Relaxed structures from a DFT study of interstitial H in amorphous InGaZnO4

They can include metastable forms and reference structures, such as a clean host or a free molecule. Learned potentials proposed many of the starting structures, and made any amorphous part.

A periodic cell (Ga24HIn24O96Zn24, charge -1), relaxed in HSE06:
169
Lattice="12.9591 0 0 0 12.9591 0 0 0 12.9591" pbc="T T T"
Ga 9.09 12.283 0.021
O 7.535 0.449 0.208
O 3.367 5.754 0.24
Zn 1.256 10.197 0.222
O 10.35 0.615 0.294
Zn 11.43 9.838 0.349
In 5.402 6.211 0.444
In 10.232 2.665 0.581
In 12.139 6.917 0.846
O 0.408 0.952 1.132
Zn 8.813 8.592 1.096
O 7.698 6.919 1.209
O 2.799 9.68 1.222
Zn 11.786 12.75 1.189
O 9.483 4.453 1.325
O 10.704 8.334 1.307
O 12.695 10.991 1.29
In 2.538 4.347 1.547
O 6.721 2.616 1.62
In 4.312 11.084 1.593
O 3.401 12.948 1.565
O 8.845 11.223 1.656
O 6.059 9.618 1.809
O 4.022 2.984 1.925
Ga 7.062 0.852 1.97
Zn 1.59 12.671 2.137
O 0.88 7.032 2.197
O 5.565 5.455 2.325
O 6 12.339 2.347
O 0.666 4.003 2.387
Ga 7.228 10.942 2.443
O 10.999 2.539 2.559
Ga 3.635 1.402 2.73
Ga 5.591 3.622 2.671
In 2.303 8.386 2.712
O 11.526 5.983 2.854
In 12.922 2.118 3.055
Ga 7.857 6.826 3.053
O 4.156 7.721 3.223
Ga 12.551 10.906 3.231
O 11.614 12.491 3.153
O 8.31 0.593 3.271
In 10.147 4.347 3.332
Ga 0.408 5.601 3.25
O 8.963 8.355 3.314
Zn 10.858 7.831 3.39
O 1.378 11.251 3.396
Zn 9.75 12.322 3.393
O 1.93 1.343 3.456
O 2.845 5.207 3.543
O 4.117 10.769 3.82
Ga 4.543 6.007 3.879
O 4.958 1.424 4.013
In 5.456 9.158 3.986
O 11.978 9.338 3.951
O 8.522 5.473 4.07
O 6.522 7.286 4.249
O 7.157 10.425 4.201
Zn 4.964 12.469 4.429
O 5.421 4.207 4.46
In 8.64 2.195 4.576
O 1.937 8.885 4.701
Zn 8.915 9.755 4.737
Ga 2.369 10.826 4.967
O 0.002 1.689 5.116
O 0.568 5.532 5.069
O 9.737 11.438 5.154
Zn 7.232 4.623 5.251
H 6.997 11.688 5.284
Ga 1.775 1.186 5.423
O 11.015 3.976 5.36
O 3.006 12.644 5.4
O 11.189 7.123 5.523
In 2.427 4.739 5.621
O 6.532 12.473 5.665
O 4.01 6.253 5.767
In 12.854 8.903 5.814
In 4.944 2.539 5.915
O 2.81 2.71 5.863
Ga 11.888 5.446 5.917
O 7.061 2.783 6.04
Ga 7.048 7.685 5.993
O 0.566 10.898 5.959
Zn 11.49 2.224 6.223
O 5.601 8.795 6.181
O 9.587 1.341 6.383
In 3.077 8.113 6.363
O 8.586 8.648 6.401
O 6.934 6.001 6.727
O 3.268 10.217 6.658
Ga 9.784 12.433 6.672
Ga 10.188 7.778 6.925
O 1.156 7.878 7.13
O 1.331 0.359 7.276
O 11.283 9.21 7.26
Ga 0.07 11.914 7.344
O 4.812 0.975 7.416
Ga 5.22 5.924 7.541
In 3.393 12.217 7.453
Ga 6.45 12.686 7.486
Zn 8.112 2.318 7.6
O 4.763 4.126 7.58
O 11.378 12.665 7.603
O 2.043 5.007 7.714
O 12.179 5.466 7.721
O 8.513 11.738 7.891
O 12.413 2.413 8.136
O 4.207 7.417 8.113
In 5.2 9.471 8.151
O 5.303 11.494 8.211
O 9.581 6.721 8.253
Zn 8.513 9.805 8.272
Zn 8.023 5.597 8.567
In 0.84 6.521 8.613
O 7.126 0.963 8.661
Zn 1.361 1.648 8.725
Ga 3.284 4.111 8.699
O 8.409 3.738 8.82
Ga 12.168 4.05 8.854
O 7.007 8.966 9.074
Zn 11.785 9.538 9.097
O 0.026 11.069 9.071
Zn 11.556 0.923 9.179
O 2.99 2.432 9.313
O 6.191 6.039 9.28
O 2.679 12.264 9.383
In 4.991 1.528 9.511
Zn 8.517 12.94 9.615
O 12.256 7.694 9.778
O 9.85 9.316 9.806
O 9.856 1.368 9.853
O 4.083 9.436 9.942
O 10.813 4.347 10.078
O 0.447 4.611 10.138
Ga 9.38 3.119 10.231
O 3.825 5.112 10.216
In 10.307 7.022 10.192
In 4.023 7.384 10.235
Ga 1.076 12.006 10.244
O 0.325 0.791 10.43
O 1.993 7.021 10.36
Zn 7.026 7.621 10.449
Zn 5.833 4.616 10.545
O 5.945 2.755 10.815
O 8.463 6.43 10.85
O 4.993 12.954 10.821
In 3.838 11.25 10.87
Ga 9.033 10.146 11.23
O 8.158 11.813 11.165
Zn 0.518 7.69 11.328
In 2.182 5.072 11.543
Ga 12.034 4.776 11.584
O 1.843 11.291 11.722
O 5.456 7.628 11.832
O 8.813 3.251 11.968
Zn 6.35 12.443 11.988
O 10.8 6.13 12.164
In 0.628 1.918 12.271
O 11.908 3.111 12.349
O 8.002 9.101 12.314
O 10.319 10.956 12.269
O 6.575 4.863 12.404
O 0.39 5.853 12.448
Zn 6.873 2.838 12.53
O 2.051 3.302 12.614
O 5.128 10.939 12.558
In 8.631 5.474 12.725
O 0.014 8.73 12.749
Zn 6.101 9.282 12.767
